Relaxed surfaces of LaSrRu2O6 (Pmn21)

Miller indices refer to the conventional cell with roughly a = 7.9 Å, b = 5.6 Å, c = 5.6 Å. A slab's termination, or an adsorbate's site, needn't be the most stable one. Unless it was free, the lattice is the bulk crystal's, which may come from another functional.

A (100) slab (4 La, 24 O, 8 Ru and 4 Sr atoms, net moment 14 μB), relaxed in r2SCAN with the first 14 atoms held:
40
Lattice="5.5691 0 0 0 5.6156 0 0 0 29.7266" pbc="T T F"
O 1.139 2.567 13.406
O 1.593 5.413 13.422
Ru 2.776 1.408 13.727
Ru 5.561 4.208 13.717
O 4.377 0.203 14.022
O 3.924 3.049 14.038
O 2.384 1.329 15.689
Sr 5.522 1.627 15.689
O 0.459 4.167 15.689
La 2.833 4.448 15.689
O 3.924 3.049 17.34
O 4.377 0.203 17.356
Ru 2.776 1.408 17.651
Ru 5.561 4.208 17.661
O 2.541 1.285 7.691
O 0.356 4.21 7.724
Sr 0.043 1.665 7.922
La 2.662 4.534 8.041
O 3.915 3.103 9.41
O 4.436 0.275 9.494
Ru 2.802 1.427 9.736
Ru 5.564 4.22 9.751
O 1.129 2.53 10.004
O 1.656 5.362 10.037
O 3.244 1.484 11.749
O 5.194 4.301 11.747
La 0.034 1.164 11.757
Sr 2.756 3.98 11.786
O 1.59 5.377 17.926
O 1.104 2.549 17.985
O 3.135 1.437 19.527
O 5.1 4.338 19.611
La 5.539 1.249 19.799
Sr 2.678 4.059 19.784
O 1.248 2.648 21.32
O 1.337 5.523 21.335
Ru 5.442 4.116 21.549
Ru 2.739 1.314 21.689
O 4.151 0.002 21.783
O 4.065 2.763 21.788

A (010) slab (4 La, 24 O, 8 Ru and 4 Sr atoms, net moment 20 μB), relaxed in r2SCAN:
40
Lattice="5.5691 0 0 0 7.8689 0 0 0 26.3893" pbc="T T F"
O 3.954 2.185 7.935
O 3.954 5.684 7.935
Sr 2.876 0 8.638
O 5.353 0 8.929
Ru 5.554 2.002 8.882
O 0.462 3.934 8.906
Ru 5.554 5.867 8.882
La 2.899 3.934 9.197
O 1.624 1.688 10.052
O 1.624 6.181 10.052
O 4.362 2.228 10.707
O 4.362 5.641 10.707
La 0.041 0 11.45
O 2.361 3.934 11.673
O 3.166 0 11.811
Ru 2.73 1.975 11.793
Ru 2.73 5.894 11.793
Sr 5.486 3.934 12.05
O 1.023 1.658 12.893
O 1.023 6.211 12.893
O 3.807 2.276 13.496
O 3.807 5.593 13.496
Sr 2.701 0 14.339
Ru 5.515 1.959 14.596
O 0.381 3.934 14.578
Ru 5.515 5.909 14.596
O 5.146 0 14.716
La 2.825 3.934 14.939
O 1.577 1.707 15.683
O 1.577 6.162 15.683
O 4.408 2.246 16.338
O 4.408 5.622 16.338
La 0.114 0 17.192
O 3.246 0 17.483
Ru 2.77 1.932 17.507
O 2.568 3.934 17.461
Ru 2.77 5.937 17.507
Sr 0.091 3.934 17.751
O 1.169 1.749 18.454
O 1.169 6.12 18.454

A (120) slab (8 La, 48 O, 16 Ru and 8 Sr atoms, net moment 28 μB), relaxed in r2SCAN:
80
Lattice="5.5691 0 0 0 16.7096 0 0 0 26.2075" pbc="T T F"
O 2.348 1.942 7.936
O 3.764 8.768 8.12
O 4.383 16.63 8.058
O 0.491 10.337 8.196
Ru 2.603 3.697 8.441
Sr 5.431 2.028 8.643
O 1.161 4.813 8.727
La 2.757 10.791 8.729
Ru 2.783 0.236 8.999
O 1.599 13.127 9.032
Ru 5.401 8.9 9.11
O 4.102 4.456 9.159
Sr 2.737 6.898 9.383
La 5.532 14.891 9.397
O 4.264 12.769 9.473
O 5.157 7.003 9.877
O 3.239 15.233 9.975
O 1.092 0.405 10.126
O 1.657 8.942 10.276
Ru 0.035 5.043 10.357
Ru 2.754 13.415 10.504
O 3.945 1.298 10.603
O 4.517 9.593 10.705
O 0.472 3.133 10.937
O 2.396 11.507 11.051
Sr 5.529 11.707 11.349
La 2.902 3.272 11.443
O 1.671 5.749 11.384
O 1.102 14.138 11.496
Ru 0.035 1.361 11.714
Ru 2.792 9.698 11.792
O 4.396 5.286 12.049
La 0.097 7.765 12.129
O 3.943 13.696 12.162
Sr 2.749 16.165 12.194
O 3.24 7.877 12.458
O 5.198 16.288 12.521
O 1.745 1.542 12.937
O 1.115 9.822 12.939
Ru 2.792 6.006 13.063
Ru 0.007 14.409 13.144
O 4.53 2.163 13.271
O 3.9 10.593 13.269
O 2.413 4.128 13.686
O 0.456 12.538 13.749
Sr 5.533 4.25 14.013
O 1.158 6.719 14.045
La 2.882 12.65 14.079
O 1.611 15.13 14.159
Ru 0.007 10.717 14.416
Ru 2.82 2.345 14.493
O 3.886 6.278 14.712
La 0.118 0.433 14.765
O 4.455 14.666 14.824
Sr 2.744 8.708 14.858
O 5.181 8.908 15.157
O 3.257 0.573 15.27
O 1.732 10.822 15.503
O 1.161 2.408 15.604
Ru 5.539 7 15.704
O 4.442 11.474 15.932
Ru 2.82 15.372 15.85
O 3.876 3.301 16.081
O 0.454 5.182 16.232
O 2.372 13.413 16.33
O 1.479 7.647 16.734
La 2.748 5.525 16.811
Sr 5.522 13.517 16.824
O 1.318 15.959 17.048
Ru 2.617 11.515 17.098
Ru 5.568 3.47 17.208
O 4.384 7.289 17.175
La 5.541 9.624 17.478
O 3.946 15.602 17.48
Sr 2.646 1.678 17.565
Ru 5.388 0.009 17.767
O 3.275 10.078 18.012
O 1.599 3.785 18.149
O 0.979 11.648 18.087
O 5.132 1.764 18.271

A (011) slab (6 La, 36 O, 12 Ru and 6 Sr atoms, net moment 26 μB), relaxed in r2SCAN with the first 20 atoms held:
60
Lattice="7.8689 0 0 0 7.9088 0 0 0 26.0737" pbc="T T F"
Sr 0 3.083 11.774
La 0 7.114 11.833
O 1.667 1.266 11.964
O 6.202 1.266 11.964
O 2.283 4.586 11.955
O 5.586 4.586 11.955
Sr 3.934 6.721 12.089
La 3.934 2.824 12.166
O 3.934 0.735 13.605
O 1.651 6.889 13.593
O 6.218 6.889 13.593
O 0 4.584 13.71
Ru 1.972 0.955 13.938
Ru 5.897 0.955 13.938
Ru 1.962 4.915 13.933
Ru 5.907 4.915 13.933
O 2.267 2.938 14.227
O 5.602 2.938 14.227
O 3.934 5.273 14.237
O 0 1.256 14.299
O 2.257 0.72 7.943
O 5.612 0.72 7.943
O 1.688 5.179 7.871
O 6.181 5.179 7.871
Sr 0 7.06 8.005
La 0 3.504 8.08
Sr 3.934 2.691 8.19
La 3.934 6.902 8.354
O 1.626 2.958 9.612
O 6.243 2.958 9.612
O 3.934 4.68 9.557
O 0 0.632 9.801
Ru 1.991 4.945 9.935
Ru 5.878 4.945 9.935
Ru 1.964 0.993 9.954
Ru 5.905 0.993 9.954
O 3.934 1.371 10.229
O 0 5.285 10.213
O 2.329 6.929 10.225
O 5.54 6.929 10.225
O 2.227 0.671 15.822
O 5.641 0.671 15.822
O 1.723 5.124 15.832
O 6.146 5.124 15.832
Sr 0 7.003 16.029
La 0 3.059 16.062
Sr 3.934 2.882 16.167
La 3.934 6.828 16.275
O 0 0.97 17.693
O 1.85 2.95 17.691
O 6.019 2.95 17.691
O 3.934 4.867 17.759
Ru 1.966 0.969 17.984
Ru 5.903 0.969 17.984
Ru 1.94 4.937 18.002
Ru 5.928 4.937 18.002
O 2.077 6.904 18.048
O 5.792 6.904 18.048
O 3.934 1.053 18.054
O 0 4.972 18.062

A (001) slab (4 La, 24 O, 8 Ru and 4 Sr atoms, net moment 20 μB), relaxed in r2SCAN with the first 16 atoms held:
40
Lattice="5.6156 0 0 0 7.8689 0 0 0 26.3247" pbc="T T F"
O 1.329 3.934 11.396
Sr 3.989 0 11.749
Ru 1.408 1.972 11.788
La 4.448 3.934 11.845
Ru 1.408 5.897 11.788
O 1.448 0 12.256
O 3.049 2.283 12.936
O 3.049 5.586 12.936
O 0.203 2.267 13.389
O 0.203 5.602 13.389
O 4.286 0 14.181
Sr 1.627 3.934 14.534
La 1.167 0 14.63
Ru 4.208 1.962 14.572
Ru 4.208 5.907 14.572
O 4.167 3.934 15.04
O 0.158 2.016 7.969
O 0.158 5.853 7.969
O 4.073 0 8.684
Ru 4.169 1.958 8.932
Sr 1.385 3.934 8.923
Ru 4.169 5.911 8.932
La 1.051 0 9.025
O 4.066 3.934 9.317
O 2.509 1.702 10.089
O 2.509 6.167 10.089
O 5.407 1.687 10.708
O 5.407 6.182 10.708
O 2.559 1.702 15.599
O 2.559 6.167 15.599
O 5.361 1.69 16.253
O 5.361 6.179 16.253
O 1.123 3.934 17.145
Ru 1.384 1.96 17.421
La 4.228 3.934 17.386
Ru 1.384 5.909 17.421
Sr 3.962 0 17.509
O 1.374 0 17.662
O 3.003 2.185 18.356
O 3.003 5.684 18.356

A (211) slab (8 La, 48 O, 16 Ru and 8 Sr atoms, net moment 30 μB), relaxed in r2SCAN with the first 32 atoms held:
80
Lattice="7.9088 0 0 -0.0658 11.1564 0 0 0 26.425" pbc="T T F"
O 0.955 4.916 11.325
Sr 0.839 2.237 11.661
La 4.716 2.196 11.703
Ru 2.928 4.894 11.786
Ru 6.888 4.897 11.797
O 0.918 10.056 11.784
Ru 2.9 10.468 11.79
Ru 6.85 10.479 11.793
O 4.876 10.94 11.773
La 5.019 7.538 11.938
Sr 1.123 7.593 11.883
O 4.905 4.901 12.21
O 7.247 0.865 13.027
O 2.656 3.279 12.977
O 7.108 6.518 12.953
O 3.257 8.852 12.959
O 2.666 0.447 13.442
O 7.245 3.72 13.407
O 2.57 6.07 13.398
O 6.577 9.28 13.402
O 4.942 2.113 14.114
La 0.729 10.549 14.492
Sr 4.76 10.591 14.45
Ru 2.966 2.094 14.586
Ru 6.915 2.091 14.575
O 4.905 7.253 14.573
Ru 2.928 7.676 14.582
Ru 6.888 7.665 14.579
O 0.955 8.137 14.562
La 1.098 4.735 14.727
Sr 5.11 4.79 14.672
O 0.983 2.098 14.999
O 6.829 3.813 7.946
O 2.726 0.42 8.04
O 2.705 5.996 7.965
O 7.1 9.343 8.003
O 4.882 7.706 8.593
Sr 4.828 4.982 8.728
Ru 6.836 7.73 8.944
O 4.937 1.823 9.005
Ru 2.949 2.04 8.954
Ru 6.906 2.291 9.032
La 0.842 4.984 8.951
Ru 2.975 7.543 9.031
Sr 4.999 10.451 8.971
O 1.006 2.568 9.081
La 1.017 10.296 9.176
O 0.927 7.638 9.358
O 7.209 0.52 10.094
O 3.265 3.697 10.137
O 6.594 6.064 10.097
O 3.116 9.294 10.135
O 6.612 3.224 10.734
O 3.2 6.56 10.735
O 6.511 8.91 10.701
O 2.713 0.93 10.752
O 6.708 0.423 15.632
O 7.223 6.038 15.634
O 3.186 3.767 15.658
O 3.214 9.21 15.702
O 6.565 3.31 16.225
O 2.644 6.511 16.246
O 6.584 8.873 16.248
O 3.309 0.928 16.272
O 0.913 10.572 16.979
O 0.94 4.545 17.296
Ru 2.94 4.774 17.331
Ru 6.891 5.117 17.346
O 4.886 5.311 17.334
La 4.745 7.758 17.288
Sr 0.837 7.909 17.265
Ru 6.765 10.665 17.346
Ru 2.919 10.437 17.429
Sr 1.106 2.052 17.506
La 5.005 2.086 17.492
O 4.916 10.417 17.817
O 6.964 1.071 18.405
O 3.198 3.226 18.413
O 6.927 6.652 18.363
O 2.827 8.831 18.389

A (110) slab (6 La, 36 O, 12 Ru and 6 Sr atoms, net moment 18 μB), relaxed in r2SCAN with the first 22 atoms held:
60
Lattice="5.5691 0 0 0 9.6672 0 0 0 29.3468" pbc="T T F"
Ru 5.561 0.779 12.385
Ru 2.776 5.617 12.391
O 1.139 6.552 13.148
Sr 2.738 8.722 13.346
O 1.593 1.239 13.537
O 4.377 1.963 13.519
O 2.384 3.975 13.467
O 5.169 8.895 13.588
Sr 5.522 4.148 13.709
O 3.924 6.317 13.908
Ru 2.776 2.423 14.671
Ru 5.561 7.252 14.664
O 1.593 8.192 15.474
La 0.049 0.678 15.621
O 3.244 0.841 15.849
O 1.139 2.835 15.801
O 3.924 3.63 15.826
O 0.459 5.623 15.777
La 2.833 5.786 16.006
O 4.377 7.94 16.153
Ru 5.561 4.042 16.956
Ru 2.776 8.879 16.962
O 1.261 3.461 8.425
Ru 2.67 2.345 8.546
O 2.423 0.506 8.607
Sr 2.756 5.87 8.743
O 4.358 2.763 9.045
Sr 5.524 0.405 9.076
O 5.145 5.459 9.093
O 1.39 7.771 9.137
O 4.159 8.109 9.085
Ru 0.084 3.928 10.019
Ru 2.721 8.793 10.066
O 1.693 4.903 10.8
La 0.003 7.003 10.947
O 3.971 0.36 11.2
O 0.503 2.299 11.169
O 1.117 9.278 11.246
O 3.162 7.232 11.311
La 2.905 2.545 11.511
O 4.399 4.59 11.581
O 1.169 0.105 17.717
Sr 2.767 2.378 17.938
O 4.329 5.276 18.024
O 2.41 7.214 18.056
Sr 0.013 7.362 18.059
O 5.189 2.42 18.158
O 1.534 4.504 18.21
O 3.928 9.514 18.493
Ru 0.07 0.739 19.246
Ru 2.806 5.664 19.374
O 1.625 1.691 20.048
La 0.08 3.615 20.191
O 3.377 4.174 20.322
O 0.46 8.873 20.527
O 3.782 6.985 20.577
La 2.929 9.53 20.572
O 4.523 1.492 20.685
O 1.301 5.808 20.821
Ru 0.033 7.096 20.952

A (210) slab (8 La, 48 O, 16 Ru and 8 Sr atoms, net moment 24.1 μB), relaxed in r2SCAN:
80
Lattice="5.5691 0 0 0 13.7135 0 0 0 28.2706" pbc="T T F"
O 2.885 8.041 7.352
O 1.572 1.019 8.126
Sr 2.694 12.611 8.318
Ru 2.701 9.364 8.483
La 2.543 5.907 8.672
O 0.186 6.161 8.699
O 1.252 10.488 8.707
O 5.099 12.721 8.697
Ru 2.563 2.441 8.808
O 1.173 3.692 8.788
O 3.837 3.96 9.225
O 4.005 10.209 9.652
La 0.13 0.934 10.028
Ru 5.537 4.712 9.988
O 2.474 7.847 10.033
Ru 0.006 11.458 10.036
O 3.364 1.274 10.103
Sr 5.521 8.135 10.222
O 1.67 12.587 10.494
O 1.645 5.376 11.012
O 4.443 6.044 11.044
O 4.441 12.514 11.338
O 5.376 3.4 11.578
O 0.495 10.223 11.6
Ru 2.885 0.051 11.691
Sr 2.918 3.386 11.772
Ru 2.822 6.889 11.755
La 2.882 10.543 11.907
O 1.301 1.2 12.126
O 3.97 8.432 12.416
O 1.195 7.659 12.597
O 4.039 1.14 12.922
La 0.121 5.529 13.193
Ru 0.083 2.308 13.252
Ru 0.066 9.169 13.299
O 2.444 12.519 13.269
O 3.275 5.739 13.396
Sr 0.038 12.781 13.478
O 1.641 3.498 13.878
O 4.476 10.665 14.062
O 1.691 9.989 14.209
O 4.426 3.442 14.393
Sr 2.822 7.873 14.792
O 0.49 1.202 14.874
Ru 2.868 4.633 15.018
O 5.228 8.135 15.002
Ru 2.851 11.485 14.972
La 2.905 1.412 15.078
O 1.254 5.801 15.349
O 3.98 12.995 15.674
O 1.185 12.222 15.854
O 4.086 5.74 16.144
La 0.098 10.112 16.363
Ru 0.038 0.051 16.516
Sr 0.134 3.554 16.498
Ru 0.101 6.89 16.579
O 2.592 3.541 16.692
O 3.279 10.431 16.671
O 1.656 8.14 16.933
O 1.658 0.897 17.226
O 4.429 1.564 17.259
O 4.454 8.067 17.776
Sr 2.736 12.519 18.049
O 0.579 5.667 18.167
La 2.915 6.007 18.243
Ru 2.791 9.196 18.234
O 5.258 12.807 18.237
Ru 2.753 2.228 18.283
O 1.22 10.445 18.618
O 1.052 2.98 19.045
O 3.958 3.249 19.483
Ru 5.348 4.499 19.463
O 2.971 0.78 19.571
La 5.327 1.033 19.599
O 2.314 7.933 19.574
O 4.036 10.167 19.563
Ru 5.486 11.29 19.788
Sr 5.479 8.043 19.953
O 4.356 5.922 20.144
O 0.1 12.613 20.919

A (111) slab (6 La, 36 O, 12 Ru and 6 Sr atoms, net moment 20 μB), relaxed in r2SCAN with the first 24 atoms held:
60
Lattice="7.9088 0 0 3.9215 8.8065 0 0 0 26.2269" pbc="T T F"
Ru 6.888 7.49 11.215
Ru 10.837 7.501 11.215
O 4.905 7.097 11.34
O 7.245 3.376 11.353
O 7.247 0.548 11.897
Sr 5.11 4.792 12.214
La 9.006 4.757 12.283
O 2.666 0.283 12.423
O 4.942 2.076 12.533
O 7.245 6.327 12.836
Ru 2.966 2.208 12.986
Ru 6.915 2.201 12.977
O 10.565 6.873 13.121
O 8.892 2.342 13.376
O 3.186 4.111 13.569
Sr 8.747 8.448 13.7
La 4.716 8.422 13.752
O 6.557 3.827 14.133
O 6.643 1.046 14.618
O 4.942 6.156 14.583
Ru 2.966 5.714 14.748
Ru 6.915 5.726 14.748
O 3.323 1.601 14.886
O 8.892 5.321 14.874
O 3.145 5.282 7.986
O 3.09 2.336 8.536
Sr 9.082 6.574 8.77
O 6.578 2.144 8.891
O 8.798 3.997 9.002
La 4.886 6.452 8.96
O 11.119 8.024 9.32
Ru 2.866 3.952 9.353
Ru 6.915 3.859 9.469
O 6.648 8.459 9.541
Sr 0.852 1.325 9.908
O 4.857 4.091 9.854
O 7.081 5.848 10.035
La 4.617 1.418 10.141
O 2.608 5.615 10.621
O 8.862 7.929 10.992
O 2.593 2.773 11.081
O 7.301 7.588 15.385
Sr 8.946 2.807 15.746
La 5.018 2.919 15.674
O 10.575 7.343 15.942
O 1.042 0.209 16.14
O 3.381 4.859 16.504
Ru 3.044 0.367 16.633
Ru 6.941 0.428 16.671
O 6.67 5.171 16.715
O 4.996 0.61 16.885
La 8.703 6.559 17.197
Sr 4.91 6.761 17.203
O 2.608 1.831 17.816
O 7.375 1.894 17.802
O 8.935 4.203 17.848
Ru 3.042 3.612 17.908
Ru 6.933 3.691 17.927
O 6.924 7.833 18.009
O 5.006 3.501 18.14

A (100) slab (8 La, 48 O, 16 Ru and 8 Sr atoms, net moment 32 μB), relaxed in r2SCAN:
80
Lattice="5.5691 0 0 0 11.2312 0 0 0 31.3777" pbc="T T F"
O 2.572 7.39 7.807
O 0.315 9.539 7.799
Sr 0.087 7.122 8.027
La 2.658 9.737 8.094
O 4.281 0.143 9.347
Ru 2.834 1.431 9.625
O 4.051 2.955 9.577
Ru 5.554 4.139 9.649
O 4.365 5.785 9.568
Ru 2.797 6.964 9.735
O 3.969 8.615 9.677
Ru 5.545 9.859 9.732
O 1.266 2.619 9.921
O 1.444 5.509 9.896
O 1.62 11.022 9.875
O 1.198 8.229 10.107
La 0.021 1.315 11.579
Sr 2.748 4.06 11.597
La 0.027 6.754 11.738
O 3.17 6.927 11.748
O 5.219 10.087 11.723
O 3.214 1.433 11.821
O 5.239 4.261 11.827
Sr 2.737 9.653 11.774
O 1.118 2.55 13.388
O 1.601 5.383 13.447
O 1.119 8.201 13.353
O 1.6 11.055 13.461
Ru 2.776 1.426 13.737
Ru 5.557 4.206 13.746
Ru 2.758 7.021 13.703
Ru 5.556 9.869 13.681
O 3.918 3.053 14.047
O 4.385 5.829 14.019
O 3.907 8.687 13.961
O 4.347 0.199 14.077
O 2.397 1.384 15.713
Sr 5.519 1.632 15.699
O 0.423 4.154 15.724
La 2.826 4.449 15.695
O 2.397 7 15.665
Sr 5.519 7.248 15.679
O 0.423 9.769 15.654
La 2.826 10.065 15.683
O 4.347 5.815 17.301
O 3.918 8.668 17.331
O 4.385 0.213 17.359
O 3.907 3.072 17.417
Ru 2.776 7.042 17.641
Ru 5.557 9.822 17.631
Ru 2.758 1.405 17.674
Ru 5.556 4.254 17.697
O 1.6 5.439 17.917
O 1.601 10.999 17.931
O 1.119 2.585 18.024
O 1.118 8.165 17.989
La 0.027 1.138 19.64
O 3.17 1.311 19.63
Sr 2.737 4.037 19.603
O 3.214 7.048 19.557
O 5.239 9.876 19.55
O 5.219 4.472 19.655
La 0.021 6.931 19.799
Sr 2.748 9.675 19.781
O 1.198 2.614 21.271
O 1.62 5.406 21.502
O 1.266 8.234 21.457
O 1.444 11.124 21.482
Ru 2.797 1.348 21.643
Ru 5.545 4.243 21.645
O 3.969 2.999 21.701
Ru 5.554 9.755 21.728
O 4.365 0.169 21.81
Ru 2.834 7.047 21.753
O 4.051 8.571 21.801
O 4.281 5.758 22.03
La 2.658 4.121 23.284
Sr 0.087 1.506 23.35
O 2.572 1.774 23.57
O 0.315 3.923 23.579

A (101) slab (12 La, 72 O, 24 Ru and 12 Sr atoms, net moment 32 μB), relaxed in r2SCAN with the first 48 atoms held:
120
Lattice="9.6402 0 0 0 11.2312 0 0 0 30.0348" pbc="T T F"
O 2.946 1.448 12.366
O 7.766 4.167 12.366
O 2.946 7.064 12.366
O 7.766 9.783 12.366
Ru 4.826 1.408 13.123
Ru 0.006 4.208 13.123
Ru 4.826 7.023 13.123
Ru 0.006 9.824 13.123
O 6.654 1.329 13.937
O 1.834 4.286 13.937
O 6.654 6.945 13.937
O 1.834 9.902 13.937
O 9.237 2.567 14.24
O 4.417 3.049 14.24
O 9.237 8.182 14.24
O 4.417 8.664 14.24
La 1.575 1.167 14.304
La 6.395 4.448 14.304
La 1.575 6.783 14.304
La 6.395 10.064 14.304
O 4.142 0.203 14.601
O 8.962 5.413 14.601
O 4.142 5.819 14.601
O 8.962 11.028 14.601
Ru 8.03 1.408 15.39
Ru 3.209 4.208 15.39
Ru 8.03 7.023 15.39
Ru 3.209 9.824 15.39
O 2.292 2.567 16.148
O 7.113 3.049 16.148
O 2.292 8.182 16.148
O 7.113 8.664 16.148
O 6.864 0.203 16.527
Sr 4.842 1.627 16.498
Sr 0.021 3.989 16.498
O 2.044 5.413 16.527
O 6.864 5.819 16.527
Sr 4.842 7.243 16.498
Sr 0.021 9.604 16.498
O 2.044 11.028 16.527
O 9.369 1.448 16.912
O 4.549 4.167 16.912
O 9.369 7.064 16.912
O 4.549 9.783 16.912
Ru 1.609 1.408 17.669
Ru 6.429 4.208 17.669
Ru 1.609 7.023 17.669
Ru 6.429 9.824 17.669
O 6.21 1.265 8.11
O 1.39 4.351 8.11
Ru 7.79 1.447 8.978
Ru 2.97 4.169 8.978
O 0.36 7.036 9.501
O 5.18 9.811 9.501
O 0.046 1.553 9.557
O 2.707 2.408 9.635
O 7.527 3.208 9.635
O 4.866 4.062 9.557
La 5.128 7.325 9.614
La 0.308 9.522 9.614
La 4.594 0.929 9.739
La 9.414 4.686 9.739
O 2.763 8.336 9.837
O 7.583 8.511 9.837
O 3.038 5.826 9.91
O 7.859 11.021 9.91
O 7.077 5.813 10.04
O 2.257 11.034 10.04
Ru 1.465 1.389 10.802
Ru 6.285 4.227 10.802
Ru 1.768 7.015 10.784
Ru 6.588 9.832 10.784
O 5.482 2.482 11.613
O 0.662 3.134 11.613
O 5.504 8.236 11.649
O 0.684 8.611 11.649
O 0.488 5.765 11.942
Sr 8.067 7.184 11.902
Sr 3.247 9.663 11.902
O 5.308 11.081 11.942
Sr 8.047 1.614 11.979
Sr 3.227 4.002 11.979
O 0.445 0.245 12.093
O 5.265 5.37 12.093
O 3.42 1.307 18.396
O 8.24 4.308 18.396
O 3.438 7.115 18.539
O 8.258 9.732 18.539
La 7.896 6.957 18.649
La 3.076 9.889 18.649
La 7.893 1.334 18.915
O 5.945 2.716 18.867
O 1.125 2.9 18.867
La 3.073 4.282 18.915
O 5.94 8.313 18.875
O 1.12 8.534 18.875
O 1 0.136 19.097
O 5.82 5.48 19.097
O 0.972 5.761 19.175
O 5.792 11.086 19.175
Ru 4.857 7 20.007
Ru 0.037 9.847 20.007
Ru 4.417 1.024 20.153
Ru 9.237 4.591 20.153
O 8.602 0.036 20.819
O 3.545 2.576 20.802
O 8.365 3.04 20.802
O 3.782 5.58 20.819
Sr 1.068 1.605 21.049
Sr 5.888 4.01 21.049
Sr 1.81 7.179 21.078
O 8.817 8.369 21.084
O 3.997 8.478 21.084
Sr 6.63 9.668 21.078
O 6.35 6.937 21.335
O 1.53 9.91 21.335
Ru 8.28 6.544 21.454
Ru 3.46 10.303 21.454
O 4.956 0.196 21.878
O 0.136 5.42 21.878
